Relaxed crystal structures

ErV2Ga4 (I4/mmm), relaxed in PBE:
{"group": "I4/mmm", "cell": {"a": 6.603, "c": 5.237}, "sites": [["Er", "2a", 0, 0, 0], ["V", "4d", 0, 0.5, 0.25], ["Ga", "8h", 0.3029, 0.3029, 0]]}

V3Ga (Pm-3n), relaxed in PBE:
{"group": "Pm-3n", "cell": {"a": 4.784}, "sites": [["Ga", "2a", 0, 0, 0], ["V", "6c", 0.25, 0, 0.5]]}

V3Ga (Pm-3n), no spin, relaxed in PBE:
{"group": "Pm-3n", "cell": {"a": 4.784}, "sites": [["Ga", "2a", 0, 0, 0], ["V", "6c", 0.25, 0, 0.5]]}

V3Ga (Fm-3m), relaxed in PBE:
{"group": "Fm-3m", "cell": {"a": 6.059}, "sites": [["Ga", "4a", 0, 0, 0], ["V", "4b", 0.5, 0.5, 0.5], ["V", "8c", 0.25, 0.25, 0.25]]}

V5Ga4 (P63/mcm), relaxed in PBE:
{"group": "P6_3/mcm", "cell": {"a": 7.568, "c": 5.127}, "sites": [["V", "4d", "1/3", "2/3", 0], ["V", "6g", 0.2851, 0, 0.25], ["Ga", "6g", 0.6173, 0, 0.25], ["Ga", "2b", 0, 0, 0]]}

V5Ga3 (I4/mcm), relaxed in PBE:
{"group": "I4/mcm", "cell": {"a": 9.708, "c": 4.766}, "sites": [["V", "4b", 0, 0.5, 0.25], ["V", "16k", 0.0744, 0.2288, 0], ["Ga", "4a", 0, 0, 0.25], ["Ga", "8h", 0.1671, 0.6671, 0]]}

V3Ga2 (P4/mbm), relaxed in PBE:
{"group": "P4/mbm", "cell": {"a": 6.6, "c": 3.282}, "sites": [["V", "2a", 0, 0, 0], ["V", "4h", 0.1723, 0.6723, 0.5], ["Ga", "4g", 0.369, 0.869, 0]]}

Nb3Ga2 (P4/mbm), no spin, relaxed in PBE:
{"group": "P4/mbm", "cell": {"a": 6.943, "c": 3.519}, "sites": [["Nb", "2a", 0, 0, 0], ["Nb", "4h", 0.1752, 0.6752, 0.5], ["Ga", "4g", 0.3739, 0.8739, 0]]}

V11Ga5 (I422), relaxed in PBE:
{"group": "I422", "cell": {"a": 9.705, "c": 4.777}, "sites": [["Ga", "2a", 0, 0, 0], ["V", "2b", 0, 0, 0.5], ["V", "4c", 0, 0.5, 0], ["V", "16k", 0.0746, 0.2234, 0.2536], ["Ga", "8j", 0.1662, 0.6662, 0.25]]}

V5Ga2Ge (I4/mcm), no spin, relaxed in PBE:
{"group": "I4/mcm", "cell": {"a": 9.666, "c": 4.798}, "sites": [["V", "4b", 0, 0.5, 0.25], ["V", "16k", 0.0741, 0.2274, 0], ["Ge", "4a", 0, 0, 0.25], ["Ga", "8h", 0.167, 0.667, 0]]}

V2Ga (I4/mcm), relaxed in PBE:
{"group": "I4/mcm", "cell": {"a": 5.873, "c": 4.964}, "sites": [["Ga", "4a", 0, 0, 0.25], ["V", "8h", 0.1414, 0.6414, 0]]}
